Relaxed point defects in GeAgPS (Pca21)

Each is one defect in a periodic cell, named by the atoms that it adds and removes. Nearby atoms may have rearranged, and its site needn't be the most stable one. Unless it was free, the lattice is the bulk crystal's, which may come from another functional.

S in place of one P atom (Ag40Ge40P39S41, charge +1), relaxed in r2SCAN+rVV10:
160
Lattice="0 16.0678 0 6.6877 8.0339 -12.637 -13.3754 8.0339 -6.3185" pbc="T T T"
P -2.811 15.102 -16.607
S -6.091 16.891 -16.627
P -2.808 23.167 -16.61
P -6.151 25.043 -16.608
S -3.25 19.006 -16.387
S -6.485 21.188 -16.372
S -3.146 27.022 -16.365
S -6.487 29.223 -16.376
Ge -7.36 15.052 -15.771
Ge -0.595 15.109 -15.809
Ge -3.848 17.015 -15.765
Ge -7.296 23.155 -15.821
Ge -0.604 23.153 -15.818
Ge -3.945 25.052 -15.818
Ag -4.076 13.245 -15.663
Ag -0.813 18.883 -15.743
Ag -7.424 26.889 -15.674
Ag -0.738 26.885 -15.665
Ag -7.489 18.938 -15.634
Ag -4.101 21.366 -15.631
P 2.794 25.029 -13.455
P -7.217 15.103 -13.415
P -0.516 15.103 -13.437
P -3.853 17.001 -13.407
P 2.807 17.012 -13.445
P -0.536 23.142 -13.445
P -7.226 23.154 -13.449
P -3.876 25.039 -13.446
S -0.211 18.964 -13.253
S -0.191 10.948 -13.197
S -3.536 13.135 -13.194
S 3.149 13.155 -13.235
S -6.823 18.969 -13.238
S -3.542 21.173 -13.186
S 3.14 21.167 -13.217
S -6.874 27.019 -13.202
Ge 3.939 15.12 -12.657
Ge 0.6 17.01 -12.658
Ge -9.435 23.149 -12.661
Ge -2.743 23.149 -12.654
Ge 3.92 23.139 -12.668
Ge -6.084 25.042 -12.659
Ge 0.59 25.038 -12.652
Ag 4.032 10.845 -12.58
Ge -9.444 15.122 -12.645
Ge -2.719 15.095 -12.645
Ge -6.072 16.999 -12.644
Ag -2.602 10.823 -12.517
Ag -5.941 13.247 -12.489
Ag 0.752 13.245 -12.498
Ag -9.242 18.882 -12.542
Ag -2.598 18.876 -12.485
Ag 4.073 18.864 -12.505
Ag -5.959 21.309 -12.511
Ag 0.716 21.261 -12.538
Ag -9.284 26.896 -12.515
P 3.846 7.091 -10.294
P 0.521 8.98 -10.281
P -9.501 15.126 -10.275
P -2.801 15.118 -10.275
P 3.871 15.12 -10.286
P -6.145 17.011 -10.277
P 0.536 17.023 -10.285
P -9.496 23.152 -10.287
P -2.81 23.155 -10.283
P -6.149 25.043 -10.288
S 3.542 10.934 -10.086
S -9.832 18.986 -10.067
S -9.831 10.958 -10.034
S -3.155 10.958 -10.046
S -6.499 13.147 -10.03
S 0.201 13.151 -10.027
S -3.151 18.993 -10.03
S 3.543 18.995 -10.031
S -6.5 21.177 -10.044
S 0.203 21.183 -10.049
Ge -3.942 8.983 -9.5
Ge 2.724 8.987 -9.491
Ge -7.29 15.123 -9.491
Ge -0.59 15.128 -9.49
Ge -10.636 17.023 -9.499
Ge -3.934 17.014 -9.491
Ge 2.743 17.019 -9.495
Ge -0.603 23.149 -9.495
Ge -7.285 23.154 -9.503
Ge -10.623 25.05 -9.505
Ag -7.415 10.829 -9.362
Ag -0.749 10.843 -9.355
Ag 2.623 13.243 -9.368
Ag -10.788 13.265 -9.374
Ag -4.083 13.263 -9.358
Ag -7.427 18.864 -9.363
Ag -0.736 18.879 -9.357
Ag -10.763 21.284 -9.379
Ag -4.091 21.306 -9.36
Ag 2.601 21.298 -9.333
P -0.527 7.092 -7.123
P -10.542 8.987 -7.119
P -3.87 8.978 -7.127
P 2.819 8.992 -7.12
P -7.214 15.121 -7.123
P -0.526 15.126 -7.116
P -10.564 17.017 -7.127
P -3.872 17.011 -7.119
P 2.806 17.012 -7.12
P -7.21 23.156 -7.13
S 3.145 5.11 -6.861
S -6.864 10.955 -6.885
S -0.186 10.96 -6.882
S -3.53 13.144 -6.884
S 3.154 13.138 -6.884
S -10.209 13.151 -6.895
S -6.875 18.988 -6.893
S -0.202 18.995 -6.876
S -10.211 21.176 -6.891
S -3.525 21.181 -6.887
Ge -12.777 8.978 -6.43
Ge -2.737 7.088 -6.339
Ge -6.078 8.979 -6.339
Ge 0.603 8.987 -6.334
Ge -9.423 15.128 -6.343
Ge -2.737 15.117 -6.341
Ge -12.775 17.022 -6.341
Ge -6.083 17.017 -6.343
Ge 0.594 17.027 -6.328
Ge -9.418 23.146 -6.347
Ag 0.727 5.231 -6.185
Ag -2.596 10.835 -6.204
Ag -9.265 10.86 -6.215
Ag -12.597 13.324 -6.198
Ag -5.937 13.267 -6.202
Ag 0.743 13.265 -6.195
Ag -9.279 18.863 -6.2
Ag -2.615 18.87 -6.186
Ag -12.619 21.275 -6.234
Ag -5.936 21.296 -6.213
P -2.824 7.091 -3.968
P -6.173 8.981 -3.967
P 0.53 8.976 -3.964
P -2.811 15.114 -3.967
P -6.151 17.008 -3.972
P 0.534 17.022 -3.947
S -6.517 5.1 -3.74
S 0.17 5.105 -3.708
S -3.165 10.956 -3.732
S -6.517 13.138 -3.732
S 0.192 13.142 -3.717
S -3.117 18.978 -3.701
Ge -0.614 7.088 -3.176
Ge -3.959 8.986 -3.179
Ge -0.599 15.115 -3.185
Ge -3.944 17.009 -3.189
Ag -4.098 5.212 -3.088
Ag -0.757 10.825 -3.051
Ag -4.101 13.258 -3.07
Ag -0.711 2.806 -2.953
P -0.541 7.101 -0.806
P -0.546 15.095 -0.8
S -0.208 10.955 -0.571
S -0.193 2.934 -0.448

P in place of one Ge atom (Ag40Ge39P41S40, charge +1), relaxed in r2SCAN+rVV10:
160
Lattice="0 16.0678 0 6.6877 8.0339 -12.637 -13.3754 8.0339 -6.3185" pbc="T T T"
P -6.14 16.994 -16.707
P -2.812 15.104 -16.596
P -2.808 23.159 -16.616
P -6.151 25.041 -16.609
S -3.141 19.002 -16.359
S -6.506 21.178 -16.364
S -3.156 27.023 -16.362
S -6.504 29.199 -16.379
Ge -7.298 15.101 -15.849
Ge -0.597 15.124 -15.818
Ge -3.919 17.02 -15.849
Ge -7.301 23.158 -15.821
Ge -0.602 23.161 -15.821
Ge -3.944 25.046 -15.823
Ag -4.1 13.255 -15.676
Ag -7.39 18.832 -15.742
Ag -0.73 18.878 -15.653
Ag -4.09 21.313 -15.685
Ag -7.429 26.881 -15.676
Ag -0.744 26.906 -15.68
P -7.217 15.126 -13.475
P -3.868 17.006 -13.471
P 2.805 17.009 -13.451
P -3.869 25.039 -13.452
P 2.817 25.075 -13.451
P -0.522 15.122 -13.446
P -0.504 23.149 -13.447
P -7.233 23.151 -13.449
S -6.862 18.975 -13.28
S 3.288 21.218 -13.256
S -0.191 10.956 -13.207
S -3.534 13.144 -13.206
S 3.174 13.146 -13.228
S -0.173 19.004 -13.187
S -3.537 21.186 -13.214
S -6.889 27.01 -13.206
Ge -9.431 15.134 -12.678
Ge -2.734 15.114 -12.666
Ge 3.944 15.125 -12.657
Ge -6.075 17.011 -12.679
Ge 0.601 17.019 -12.652
Ge -2.723 23.15 -12.664
Ge -9.448 23.162 -12.661
Ge -6.082 25.039 -12.667
Ag 4.129 10.884 -12.563
Ag -5.956 13.262 -12.553
Ag -2.606 18.874 -12.556
Ag 0.861 21.296 -12.586
Ge 3.962 23.209 -12.63
Ge 0.606 25.057 -12.646
Ag -2.605 10.832 -12.528
Ag 0.759 13.259 -12.533
Ag 4.079 18.85 -12.512
Ag -9.258 18.894 -12.542
Ag -5.959 21.285 -12.543
Ag -9.295 26.918 -12.48
P 3.858 7.09 -10.274
P 0.53 8.999 -10.276
P -9.484 15.147 -10.306
P -2.805 15.134 -10.292
P 3.866 15.128 -10.285
P -6.146 17.03 -10.308
P 0.532 17.025 -10.28
P -9.516 23.166 -10.283
P -2.804 23.164 -10.293
P -6.147 25.048 -10.297
S -3.154 10.967 -10.052
S 3.56 10.956 -10.073
S -6.491 13.169 -10.077
S 0.2 13.157 -10.051
S -9.834 19 -10.068
S -3.15 19.005 -10.075
S -6.506 21.194 -10.064
S 0.204 21.206 -10.104
S -9.816 10.959 -9.992
S 3.543 18.998 -10.046
Ge -3.941 8.99 -9.509
Ge 2.741 9 -9.499
Ge -7.281 15.139 -9.514
Ge -0.596 15.125 -9.496
Ge -10.629 17.031 -9.513
Ge -3.938 17.034 -9.517
Ge 2.74 17.03 -9.495
Ge -7.3 23.165 -9.513
Ge -0.596 23.161 -9.506
Ge -10.659 25.065 -9.511
Ag -7.366 10.853 -9.379
Ag -0.747 10.86 -9.358
Ag -10.747 13.299 -9.398
Ag -4.084 13.277 -9.371
Ag 2.615 13.251 -9.369
Ag -7.419 18.88 -9.383
Ag -0.737 18.906 -9.397
Ag -10.771 21.289 -9.388
Ag -4.09 21.308 -9.389
Ag 2.593 21.288 -9.349
P -0.544 7.097 -7.13
P -10.658 8.947 -7.093
P -3.901 8.997 -7.135
P 2.811 9 -7.13
P -7.218 15.127 -7.141
P -0.535 15.125 -7.119
P -10.559 17.015 -7.14
P -3.883 17.027 -7.14
P 2.807 17.034 -7.12
P -7.257 23.18 -7.139
S 3.141 5.12 -6.873
S -6.954 10.959 -6.873
S -0.201 10.965 -6.874
S -10.227 13.147 -6.911
S -3.54 13.163 -6.888
S 3.124 13.157 -6.877
S -6.887 18.995 -6.904
S -0.215 19.004 -6.904
S -10.234 21.155 -6.896
S -3.569 21.199 -6.901
Ge -2.761 7.1 -6.355
Ge -9.426 15.12 -6.353
Ge 0.586 17.035 -6.358
P -12.757 8.962 -6.348
Ge -6.113 8.999 -6.342
Ge 0.596 8.989 -6.343
Ge -2.748 15.138 -6.342
Ge -12.765 17.032 -6.344
Ge -6.091 17.025 -6.348
Ge -9.456 23.117 -6.323
Ag 0.719 5.24 -6.197
Ag -9.369 10.808 -6.211
Ag -2.618 10.844 -6.206
Ag -5.96 13.25 -6.234
Ag 0.717 13.267 -6.153
Ag -9.283 18.853 -6.19
Ag -2.631 18.895 -6.214
Ag -12.643 21.315 -6.215
Ag -5.981 21.324 -6.224
Ag -12.591 13.353 -6.15
P -2.816 7.095 -3.982
P -6.162 8.988 -3.968
P 0.534 8.976 -3.972
P -2.812 15.134 -3.961
P -6.161 17.02 -3.974
P 0.521 17.054 -3.982
S -6.51 5.115 -3.741
S 0.203 5.114 -3.702
S -3.161 10.963 -3.724
S -6.514 13.152 -3.748
S 0.167 13.168 -3.663
S -3.165 19.003 -3.728
Ge -0.609 7.09 -3.182
Ge -3.95 8.986 -3.187
Ge -0.595 15.164 -3.18
Ge -3.954 17.024 -3.187
Ag -0.77 2.851 -3.061
Ag -4.106 5.246 -3.069
Ag -4.12 13.271 -3.073
Ag -0.759 10.805 -3.044
P -0.538 7.11 -0.811
P -0.473 15.205 -0.763
S -0.195 10.966 -0.573
S -0.071 2.763 -0.536

Ge in place of one P atom (Ag40Ge41P39S40, charge -1), relaxed in r2SCAN+rVV10:
160
Lattice="0 16.0678 0 6.6877 8.0339 -12.637 -13.3754 8.0339 -6.3185" pbc="T T T"
P -2.813 15.181 -16.592
P -2.82 23.156 -16.598
P -6.15 25.072 -16.603
Ge -6.284 17.283 -16.539
S -2.992 19.011 -16.305
S -6.498 21.195 -16.346
S -3.151 27.043 -16.34
S -6.523 29.206 -16.347
Ge -0.604 15.118 -15.83
Ge -7.263 15.167 -15.833
Ge -3.973 17.084 -15.821
Ge -7.273 23.176 -15.821
Ge -0.609 23.157 -15.813
Ge -3.941 25.062 -15.815
Ag -4.108 13.316 -15.719
Ag -4.066 21.248 -15.729
Ag -7.43 26.924 -15.679
Ag -0.735 26.918 -15.678
Ag -0.6 18.854 -15.6
Ag -7.704 19.091 -15.499
P -0.535 15.127 -13.453
P -7.241 15.113 -13.446
P -3.86 17.02 -13.438
P 2.818 17.022 -13.447
P -7.217 23.163 -13.447
P -0.534 23.161 -13.44
P -3.879 25.049 -13.44
P 2.821 25.048 -13.444
S -0.196 10.953 -13.193
S -3.54 13.164 -13.225
S 3.153 13.15 -13.187
S -3.53 21.182 -13.217
S 3.16 21.189 -13.212
S -6.867 27.027 -13.202
S -6.846 19 -13.114
S -0.188 19 -13.132
Ge -2.743 15.133 -12.659
Ge 3.954 15.126 -12.668
Ge -6.074 16.988 -12.658
Ge 0.606 17.01 -12.655
Ge -9.425 23.151 -12.661
Ge -2.748 23.153 -12.659
Ge 0.608 25.049 -12.656
Ge -9.429 15.118 -12.649
Ag -9.282 18.858 -12.562
Ge 3.964 23.16 -12.646
Ge -6.09 25.052 -12.649
Ag -9.29 26.914 -12.57
Ag 4.159 10.831 -12.545
Ag -2.621 10.858 -12.538
Ag -5.942 13.276 -12.516
Ag 0.733 13.271 -12.532
Ag -2.613 18.878 -12.489
Ag 4.09 18.89 -12.532
Ag -5.921 21.333 -12.5
Ag 0.767 21.325 -12.51
P 3.87 7.048 -10.273
P 0.511 8.956 -10.285
P -9.505 15.128 -10.277
P -2.813 15.124 -10.286
P 3.894 15.129 -10.295
P -6.155 17.004 -10.283
P 0.537 16.991 -10.285
P -9.502 23.167 -10.291
P -2.838 23.16 -10.287
P -6.163 25.054 -10.278
S 3.38 10.948 -10.128
S -9.838 10.966 -10.091
S -3.16 10.962 -10.053
S -9.832 18.998 -10.064
S 3.531 18.983 -10.052
S 0.13 21.164 -10.054
S -6.512 13.146 -10.034
S 0.193 13.141 -10.049
S -3.16 18.997 -10.007
S -6.516 21.191 -10.035
Ge 2.722 8.938 -9.514
Ge -3.953 8.993 -9.499
Ge -7.295 15.123 -9.489
Ge -0.608 15.107 -9.501
Ge -10.625 17.031 -9.498
Ge -3.952 17.014 -9.494
Ge 2.747 17.008 -9.509
Ge -0.632 23.145 -9.5
Ge -7.301 23.165 -9.488
Ge -10.625 25.067 -9.509
Ag -7.446 10.834 -9.352
Ag -0.745 10.833 -9.386
Ag -10.756 13.254 -9.35
Ag -4.096 13.269 -9.387
Ag 2.607 13.292 -9.354
Ag -0.742 18.833 -9.369
Ag -7.425 18.862 -9.364
Ag -4.106 21.304 -9.361
Ag 2.545 21.268 -9.394
Ag -10.758 21.307 -9.347
P -0.542 7.094 -7.129
P -10.584 8.998 -7.15
P -3.884 8.986 -7.127
P 2.808 8.969 -7.14
P -7.227 15.128 -7.115
P -0.54 15.124 -7.133
P -10.558 17.029 -7.123
P -3.88 17.018 -7.123
P 2.819 17.005 -7.141
P -7.237 23.167 -7.117
S 3.15 5.121 -6.915
S -6.905 10.959 -6.878
S -0.196 10.953 -6.903
S -3.534 13.149 -6.901
S 3.144 13.145 -6.882
S -10.243 13.152 -6.87
S -6.889 18.994 -6.881
S -0.169 18.984 -6.901
S -10.24 21.209 -6.87
S -3.541 21.185 -6.881
Ge -9.449 7.122 -6.326
Ge -2.75 7.092 -6.34
Ge -12.788 9.034 -6.328
Ge -6.096 8.992 -6.337
Ge 0.602 8.986 -6.345
Ge -9.441 15.123 -6.334
Ge -2.751 15.123 -6.343
Ge -12.771 17.028 -6.339
Ge -6.093 17.023 -6.329
Ge 0.613 17.005 -6.35
Ag 0.744 5.241 -6.233
Ag -9.333 10.827 -6.16
Ag -2.605 10.842 -6.206
Ag -12.685 13.218 -6.204
Ag -5.948 13.26 -6.218
Ag 0.723 13.267 -6.214
Ag -9.309 18.903 -6.185
Ag -2.577 18.875 -6.221
Ag -5.96 21.31 -6.206
Ag -12.661 21.352 -6.168
P -2.789 7.094 -3.968
P -6.125 8.965 -3.966
P 0.542 8.991 -3.97
P -2.807 15.127 -3.977
P -6.164 17.016 -3.958
P 0.542 17.001 -3.989
S 0.215 5.13 -3.751
S -3.212 18.996 -3.757
S -6.472 5.115 -3.721
S -3.132 10.96 -3.727
S 0.207 13.146 -3.735
S -6.484 13.164 -3.733
Ag -0.788 2.8 -3.203
Ge -0.581 7.093 -3.185
Ge -3.922 8.983 -3.184
Ge -0.6 15.115 -3.186
Ge -3.953 17.01 -3.178
Ag -4.069 5.261 -3.021
Ag -0.719 10.845 -3.033
Ag -4.074 13.274 -3.046
P -0.52 7.092 -0.808
P -0.526 15.168 -0.83
S -0.192 2.945 -0.74
S -0.18 10.973 -0.56
